Relaxed structures: C3BrN

Hydrostatic pressure was applied to C3BrN. The atoms and the lattice relaxed at each pressure.

C3BrN (P21/m), relaxed in rev-vdW-DF2 (VASP):
{"group": "P2_1/m", "cell": {"a": 5.065, "b": 6.115, "c": 6.045, "beta": 96.45}, "sites": [["Br", "2e", 0.2539, 0.75, 0.5206], ["C", "2e", 0.041, 0.75, 0.7355], ["C", "2e", 0.1086, 0.25, 0.1191], ["C", "2e", 0.2775, 0.25, 0.9607], ["N", "2e", 0.4243, 0.25, 0.8237]]}

C3BrN (P21/m), relaxed in r2SCAN+D3(BJ) (VASP):
{"group": "P2_1/m", "cell": {"a": 5.054, "b": 6.084, "c": 6.04, "beta": 96.63}, "sites": [["Br", "2e", 0.253, 0.75, 0.5243], ["C", "2e", 0.0415, 0.75, 0.7368], ["C", "2e", 0.1075, 0.25, 0.119], ["C", "2e", 0.2759, 0.25, 0.9615], ["N", "2e", 0.4219, 0.25, 0.8251]]}

C3BrN (P21/m), relaxed in PBEsol+D3 (SIESTA):
{"group": "P2_1/m", "cell": {"a": 5.016, "b": 5.892, "c": 5.825, "beta": 99.15}, "sites": [["Br", "2e", 0.256, 0.75, 0.5155], ["C", "2e", 0.0429, 0.75, 0.7327], ["C", "2e", 0.1113, 0.25, 0.1176], ["C", "2e", 0.2841, 0.25, 0.9572], ["N", "2e", 0.4353, 0.25, 0.8176]]}

C3BrN (P21/m), at 2 GPa, relaxed in HSE06+D3 (VASP):
{"group": "P2_1/m", "cell": {"a": 4.946, "b": 5.9, "c": 5.922, "beta": 97.99}, "sites": [["Br", "2e", 0.2542, 0.25, 0.5205], ["C", "2e", 0.0414, 0.25, 0.7349], ["C", "2e", 0.108, 0.75, 0.1202], ["C", "2e", 0.2805, 0.75, 0.9618], ["N", "2e", 0.4291, 0.75, 0.8268]]}

C3BrN (P21/m), at 2 GPa, relaxed in rev-vdW-DF2 (VASP):
{"group": "P2_1/m", "cell": {"a": 4.885, "b": 5.727, "c": 5.844, "beta": 99.62}, "sites": [["Br", "2e", 0.2579, 0.25, 0.5183], ["C", "2e", 0.0442, 0.25, 0.7357], ["C", "2e", 0.107, 0.75, 0.1174], ["C", "2e", 0.2805, 0.75, 0.9601], ["N", "2e", 0.4321, 0.75, 0.8242]]}

C3BrN (P21/m), at 2 GPa, relaxed in r2SCAN+D3(BJ) (VASP):
{"group": "P2_1/m", "cell": {"a": 4.876, "b": 5.721, "c": 5.865, "beta": 99.47}, "sites": [["Br", "2e", 0.2562, 0.25, 0.5219], ["C", "2e", 0.0439, 0.25, 0.7367], ["C", "2e", 0.1068, 0.75, 0.1177], ["C", "2e", 0.2794, 0.75, 0.9611], ["N", "2e", 0.4301, 0.75, 0.8258]]}

C3BrN (P21/m), at 2 GPa, relaxed in PBEsol+D3 (SIESTA):
{"group": "P2_1/m", "cell": {"a": 4.899, "b": 5.637, "c": 5.664, "beta": 101.64}, "sites": [["Br", "2e", 0.2603, 0.25, 0.5135], ["C", "2e", 0.0464, 0.25, 0.732], ["C", "2e", 0.1071, 0.75, 0.1159], ["C", "2e", 0.2832, 0.75, 0.9566], ["N", "2e", 0.4386, 0.75, 0.8187]]}

C3BrN (P21/m), at 4 GPa, relaxed in HSE06+D3 (VASP):
{"group": "P2_1/m", "cell": {"a": 4.818, "b": 5.648, "c": 5.827, "beta": 99.66}, "sites": [["Br", "2e", 0.2568, 0.25, 0.5198], ["C", "2e", 0.0431, 0.25, 0.7357], ["C", "2e", 0.1072, 0.75, 0.1182], ["C", "2e", 0.2821, 0.75, 0.9598], ["N", "2e", 0.4334, 0.75, 0.825]]}

C3BrN (P21/m), at 4 GPa, relaxed in rev-vdW-DF2 (VASP):
{"group": "P2_1/m", "cell": {"a": 4.789, "b": 5.527, "c": 5.744, "beta": 101.18}, "sites": [["Br", "2e", 0.2599, 0.25, 0.517], ["C", "2e", 0.0455, 0.25, 0.7357], ["C", "2e", 0.1062, 0.75, 0.116], ["C", "2e", 0.2819, 0.75, 0.959], ["N", "2e", 0.4363, 0.75, 0.8237]]}

C3BrN (P21/m), at 4 GPa, relaxed in r2SCAN+D3(BJ) (VASP):
{"group": "P2_1/m", "cell": {"a": 4.78, "b": 5.532, "c": 5.772, "beta": 100.89}, "sites": [["Br", "2e", 0.2582, 0.25, 0.5203], ["C", "2e", 0.0451, 0.25, 0.7365], ["C", "2e", 0.1062, 0.75, 0.1167], ["C", "2e", 0.2811, 0.75, 0.9603], ["N", "2e", 0.4345, 0.75, 0.8254]]}

C3BrN (P21/m), at 4 GPa, relaxed in PBEsol+D3 (SIESTA):
{"group": "P2_1/m", "cell": {"a": 4.815, "b": 5.464, "c": 5.589, "beta": 103.01}, "sites": [["Br", "2e", 0.265, 0.25, 0.5126], ["C", "2e", 0.0505, 0.25, 0.7319], ["C", "2e", 0.1019, 0.75, 0.1139], ["C", "2e", 0.2804, 0.75, 0.9556], ["N", "2e", 0.4387, 0.75, 0.8189]]}

C3BrN (P21/m), at 8 GPa, relaxed in HSE06+D3 (VASP):
{"group": "P2_1/m", "cell": {"a": 4.685, "b": 5.363, "c": 5.678, "beta": 101.92}, "sites": [["Br", "2e", 0.2607, 0.25, 0.5178], ["C", "2e", 0.0465, 0.25, 0.736], ["C", "2e", 0.1045, 0.75, 0.1159], ["C", "2e", 0.2824, 0.75, 0.9578], ["N", "2e", 0.4374, 0.75, 0.8234]]}

C3BrN (P21/m), at 8 GPa, relaxed in rev-vdW-DF2 (VASP):
{"group": "P2_1/m", "cell": {"a": 4.673, "b": 5.289, "c": 5.61, "beta": 103.12}, "sites": [["Br", "2e", 0.2629, 0.25, 0.5149], ["C", "2e", 0.0468, 0.25, 0.7348], ["C", "2e", 0.1048, 0.75, 0.1144], ["C", "2e", 0.2833, 0.75, 0.9575], ["N", "2e", 0.4412, 0.75, 0.8225]]}

C3BrN (P21/m), at 8 GPa, relaxed in r2SCAN+D3(BJ) (VASP):
{"group": "P2_1/m", "cell": {"a": 4.673, "b": 5.308, "c": 5.63, "beta": 102.79}, "sites": [["Br", "2e", 0.2614, 0.25, 0.5179], ["C", "2e", 0.0468, 0.25, 0.7355], ["C", "2e", 0.1047, 0.75, 0.1153], ["C", "2e", 0.2823, 0.75, 0.9591], ["N", "2e", 0.4391, 0.75, 0.8245]]}

C3BrN (P21/m), at 8 GPa, relaxed in PBEsol+D3 (SIESTA):
{"group": "P2_1/m", "cell": {"a": 4.656, "b": 5.211, "c": 5.542, "beta": 104.5}, "sites": [["Br", "2e", 0.2681, 0.25, 0.5122], ["C", "2e", 0.0513, 0.25, 0.7317], ["C", "2e", 0.0987, 0.75, 0.1103], ["C", "2e", 0.281, 0.75, 0.9531], ["N", "2e", 0.4438, 0.75, 0.8178]]}
